Relaxed surfaces of LuOH (Pnma)

Miller indices refer to the conventional cell with roughly a = 7.3 Å, b = 3.6 Å, c = 5.2 Å. A slab's termination, or an adsorbate's site, needn't be the most stable one. Unless it was free, the lattice is the bulk crystal's, which may come from another functional.

A (201) slab (16 H, 16 Lu and 16 O atoms), relaxed in r2SCAN:
48
Lattice="3.6505 0 0 0 12.6838 0 0 0 26.0105" pbc="T T F"
H 2.738 7.921 7.535
H 0.913 4.659 7.705
O 0.913 11.093 7.704
O 2.738 1.468 7.885
Lu 2.738 12.002 8.41
Lu 0.913 2.437 8.471
Lu 0.913 9.09 8.567
Lu 2.738 5.892 8.673
H 2.738 3.785 9.122
O 0.913 6.925 9.211
H 0.913 0.391 9.401
O 2.738 9.882 9.428
O 0.913 2.655 10.599
H 2.738 12.218 10.609
O 2.738 5.668 10.841
H 0.913 8.872 10.969
Lu 2.738 3.548 11.431
Lu 0.913 0.567 11.534
Lu 0.913 6.76 11.461
Lu 2.738 10.086 11.583
H 2.738 7.932 12.082
O 0.913 11.172 12.166
O 2.738 1.482 12.366
H 0.913 4.559 12.378
H 2.738 3.782 13.633
O 0.913 6.859 13.645
O 2.738 9.853 13.844
H 0.913 0.41 13.929
Lu 0.913 10.939 14.427
Lu 2.738 1.581 14.55
Lu 2.738 7.775 14.476
Lu 0.913 4.793 14.579
H 2.738 12.153 15.041
O 0.913 2.673 15.17
O 2.738 5.686 15.412
H 0.913 8.807 15.402
H 2.738 7.95 16.61
O 0.913 11.143 16.582
O 2.738 1.417 16.8
H 0.913 4.556 16.888
Lu 0.913 2.449 17.338
Lu 2.738 11.935 17.443
Lu 2.738 5.904 17.539
Lu 0.913 9.023 17.6
O 0.913 6.873 18.126
H 2.738 3.682 18.305
O 2.738 9.932 18.306
H 0.913 0.42 18.475

A (011) slab (16 H, 16 Lu and 16 O atoms), relaxed in r2SCAN:
48
Lattice="6.3284 0 0 0 7.3478 0 0 0 25.7381" pbc="T T F"
H 2.647 4.533 7.404
H 5.812 6.489 7.404
O 2.672 1.026 7.815
O 5.837 2.648 7.815
Lu 0.363 4.542 8.428
Lu 3.528 6.479 8.428
Lu 0.623 0.922 8.454
Lu 3.787 2.752 8.454
H 4.866 0.602 9.202
H 1.702 3.072 9.202
O 4.672 4.78 9.176
O 1.508 6.242 9.176
O 0.588 1.085 10.643
O 3.753 2.589 10.643
H 0.433 4.348 10.57
H 3.598 6.674 10.57
Lu 4.649 4.559 11.325
Lu 1.485 6.463 11.325
Lu 4.87 0.908 11.435
Lu 1.706 2.766 11.435
O 2.592 4.739 12.089
O 5.756 6.283 12.089
H 2.696 0.731 12.155
H 5.86 2.943 12.155
O 4.806 1.065 13.65
O 1.642 2.609 13.65
H 4.702 4.405 13.583
H 1.538 6.616 13.583
Lu 2.528 4.581 14.303
Lu 5.692 6.44 14.303
Lu 2.749 0.885 14.413
Lu 5.913 2.789 14.413
O 0.481 4.759 15.095
O 3.645 6.263 15.095
H 0.636 0.674 15.168
H 3.8 3 15.168
H 2.532 4.276 16.536
H 5.696 6.746 16.536
O 2.726 1.106 16.562
O 5.89 2.568 16.562
Lu 0.706 0.868 17.311
Lu 3.87 2.806 17.311
Lu 0.447 4.596 17.284
Lu 3.611 6.426 17.284
O 4.726 4.7 17.923
O 1.561 6.322 17.923
H 4.75 0.859 18.334
H 1.586 2.815 18.334

A (301) slab (20 H, 20 Lu and 20 O atoms), relaxed in r2SCAN:
60
Lattice="3.6505 0 0 0 17.1608 0 0 0 27.1592" pbc="T T F"
H 2.738 16.558 7.532
H 0.913 13.486 8.308
Lu 0.913 0.691 8.508
O 2.738 1.693 8.909
O 2.738 10.448 9.033
Lu 2.738 14.81 9.035
O 0.913 7.463 9.377
O 0.913 15.935 9.372
Lu 0.913 11.462 9.471
H 2.738 4.523 9.755
Lu 2.738 8.439 9.948
H 2.738 12.884 9.865
H 0.913 1.066 10.607
Lu 0.913 5.673 10.614
H 0.913 9.659 10.752
Lu 2.738 2.551 10.942
O 2.738 15.059 11.185
O 2.738 6.631 11.338
O 0.913 3.601 11.434
O 0.913 12.08 11.522
Lu 0.913 16.253 11.617
H 2.738 0.381 11.932
H 2.738 9.064 12.112
Lu 2.738 13.091 12.167
Lu 0.913 10.171 12.841
H 0.913 5.797 12.945
H 0.913 14.293 12.893
O 2.738 2.603 13.291
Lu 2.738 7.112 13.446
O 2.738 11.254 13.463
Lu 0.913 3.756 13.713
O 0.913 16.776 13.697
O 0.913 8.265 13.868
H 2.738 5.072 14.215
Lu 2.738 0.697 14.319
H 2.738 13.736 14.266
H 0.913 1.804 15.047
Lu 0.913 14.938 14.992
H 0.913 10.488 15.227
Lu 2.738 11.777 15.542
O 2.738 15.949 15.637
O 2.738 7.268 15.725
O 0.913 4.238 15.821
O 0.913 12.971 15.974
Lu 0.913 8.318 16.217
H 2.738 1.21 16.408
Lu 2.738 5.195 16.545
H 2.738 9.803 16.552
Lu 0.913 2.429 17.211
H 0.913 15.145 17.295
H 0.913 6.345 17.404
Lu 2.738 16.567 17.688
O 2.738 3.406 17.782
O 2.738 12.094 17.787
O 0.913 0.42 18.127
Lu 0.913 13.219 18.125
O 0.913 9.175 18.25
Lu 2.738 10.177 18.651
H 2.738 14.543 18.851
H 0.913 11.471 19.627
